Relaxed structures: P21/m ZrSe3(001) on P63/mmc CuScO2(11-20)

3 cells of ZrSe3(001) on 1 of CuScO2(11-20), with [100] along [1-100]; the film is strained by +2.7% and +0.8% in the plane and −0.2% along its normal. The learned potential PET-MAD placed the film on the substrate, for up to three pairs of terminations. DFT then relaxed up to 6 Å on each side of the interface, with the rest of the substrate held and the rest of the film rigid, and the same atoms of each slab alone.

The strained slab of P21/m ZrSe3(001) alone (54 Se and 18 Zr atoms), relaxed in r2SCAN+rVV10:
72
Lattice="5.5636 0 0 0 11.3781 0 0 0 38.4" pbc="T T F"
Se 5.532 2.746 6.683
Se 3.183 2.757 6.685
Se 3.183 6.549 6.685
Se 5.532 6.538 6.683
Se 3.183 10.342 6.685
Se 5.532 10.331 6.683
Zr 4.359 0.855 8.307
Zr 4.359 4.648 8.307
Zr 4.359 8.44 8.307
Se 1.575 0.855 9.239
Se 1.575 4.647 9.239
Se 1.575 8.44 9.239
Se 4.359 2.751 10.279
Se 4.359 6.544 10.279
Se 4.359 10.336 10.279
Zr 1.575 2.751 11.206
Zr 1.575 6.544 11.206
Zr 1.575 10.337 11.206
Se 2.755 0.936 12.828
Se 2.755 4.729 12.828
Se 2.755 8.522 12.828
Se 0.42 0.777 12.866
Se 0.42 4.57 12.866
Se 0.42 8.363 12.866
Se 1.906 2.668 16.126
Se 4.241 2.832 16.083
Se 1.906 6.461 16.126
Se 4.241 6.625 16.083
Se 1.906 10.253 16.126
Se 4.241 10.417 16.083
Zr 3.088 0.852 17.748
Zr 3.088 4.644 17.748
Zr 3.088 8.437 17.748
Se 0.303 0.856 18.68
Se 0.303 4.648 18.68
Se 0.303 8.441 18.68
Se 3.091 2.749 19.716
Se 3.091 6.542 19.716
Se 3.091 10.335 19.716
Zr 0.308 2.751 20.651
Zr 0.308 6.544 20.651
Zr 0.308 10.337 20.651
Se 4.717 0.777 22.311
Se 1.488 0.936 22.273
Se 4.717 4.57 22.311
Se 1.488 4.729 22.273
Se 4.717 8.363 22.311
Se 1.488 8.522 22.273
Se 2.974 2.832 25.528
Se 2.974 6.625 25.528
Se 2.974 10.417 25.528
Se 0.639 2.668 25.571
Se 0.639 6.461 25.571
Se 0.639 10.253 25.571
Zr 1.821 0.852 27.193
Zr 1.821 4.644 27.193
Zr 1.821 8.437 27.193
Se 4.602 0.853 28.134
Se 4.602 4.645 28.134
Se 4.602 8.438 28.134
Se 1.819 2.747 29.152
Se 1.819 6.539 29.152
Se 1.819 10.332 29.152
Zr 4.595 2.748 30.104
Zr 4.595 6.541 30.104
Zr 4.595 10.334 30.104
Se 0.199 0.844 31.733
Se 3.421 0.863 31.726
Se 0.199 4.637 31.733
Se 3.421 4.656 31.726
Se 0.199 8.43 31.733
Se 3.421 8.449 31.726
